Relaxed surfaces of UCrC2 (Pnma)

Miller indices refer to the conventional cell with roughly a = 5.5 Å, b = 3.1 Å, c = 10.7 Å. A slab's termination, or an adsorbate's site, needn't be the most stable one. Unless it was free, the lattice is the bulk crystal's, which may come from another functional.

A (111) slab with CO added as an adsorbate (25 C, 12 Cr, 1 O and 12 U atoms), relaxed in RPBE with the first 33 atoms held:
50
Lattice="6.3378 0 0 1.5737 11.0867 0 0 0 25.1219" pbc="T T F"
C 5.004 9.691 6.772
U 3.182 10.466 7.462
C 7.601 9.046 7.771
Cr 6.341 10.621 7.882
U 5.593 7.893 8.083
C 6.234 0.771 8.549
Cr 2.358 7.535 8.458
C 3.897 6.151 8.565
C 3.241 0.523 8.718
C 0.898 6.228 8.798
U 5.519 4.57 9.081
C 3.624 8.952 9.134
Cr 2.451 5.106 9.437
C 3.542 3.36 9.46
Cr 4.731 1.461 9.721
U 1.647 1.942 9.76
U 1.592 9.791 10.157
Cr 4.79 10.219 10.21
C 5.939 8.457 10.476
C 5.99 2.848 10.674
Cr 7.135 6.816 10.779
U 3.965 7.262 10.847
C 4.657 0.111 11.298
C 5.618 5.585 11.266
C 3.255 10.975 11.323
C 2.294 5.501 11.356
U 3.946 3.825 11.775
Cr 0.777 4.271 11.843
C 1.922 8.239 11.948
C 1.973 2.629 12.146
Cr 3.121 0.867 12.412
U 6.319 1.296 12.465
U 6.264 9.145 12.862
Cr 3.198 9.641 12.894
Cr 5.45 5.98 13.187
C 4.37 7.729 13.161
C 4.259 2.128 13.524
U 2.383 6.527 13.541
C 6.997 4.863 13.833
C 4.672 10.577 13.93
C 3.995 4.931 14.053
C 1.7 10.324 14.064
Cr 5.523 3.558 14.184
U 2.269 3.207 14.478
Cr 1.52 0.473 14.729
C 6.611 2.042 14.875
U 4.756 0.599 15.124
C 2.785 1.349 16.185
C 2.813 1.642 17.463
O 2.879 1.913 18.621

A (111) slab (24 C, 12 Cr and 12 U atoms), relaxed in RPBE with the first 33 atoms held:
48
Lattice="6.3378 0 0 1.5737 11.0867 0 0 0 25.1219" pbc="T T F"
C 5.004 9.691 6.772
U 3.182 10.466 7.462
C 7.601 9.046 7.771
Cr 6.341 10.621 7.882
U 5.593 7.893 8.083
C 6.234 0.771 8.549
Cr 2.358 7.535 8.458
C 3.897 6.151 8.565
C 3.241 0.523 8.718
C 0.898 6.228 8.798
U 5.519 4.57 9.081
C 3.624 8.952 9.134
Cr 2.451 5.106 9.437
C 3.542 3.36 9.46
Cr 4.731 1.461 9.721
U 1.647 1.942 9.76
U 1.592 9.791 10.157
Cr 4.79 10.219 10.21
C 5.939 8.457 10.476
C 5.99 2.848 10.674
Cr 7.135 6.816 10.779
U 3.965 7.262 10.847
C 4.657 0.111 11.298
C 5.618 5.585 11.266
C 3.255 10.975 11.323
C 2.294 5.501 11.356
U 3.946 3.825 11.775
Cr 0.777 4.271 11.843
C 1.922 8.239 11.948
C 1.973 2.629 12.146
Cr 3.121 0.867 12.412
U 6.319 1.296 12.465
U 6.264 9.145 12.862
Cr 3.18 9.625 12.901
Cr 5.46 5.981 13.185
C 4.369 7.727 13.162
C 4.288 2.135 13.489
U 2.392 6.518 13.542
C 7.014 4.86 13.825
C 4.67 10.564 13.905
C 4.013 4.937 14.058
C 1.678 10.317 14.072
Cr 5.553 3.553 14.165
U 2.318 3.193 14.535
Cr 1.572 0.467 14.74
C 0.31 2.042 14.85
U 4.728 0.622 15.163
C 2.903 1.393 15.852
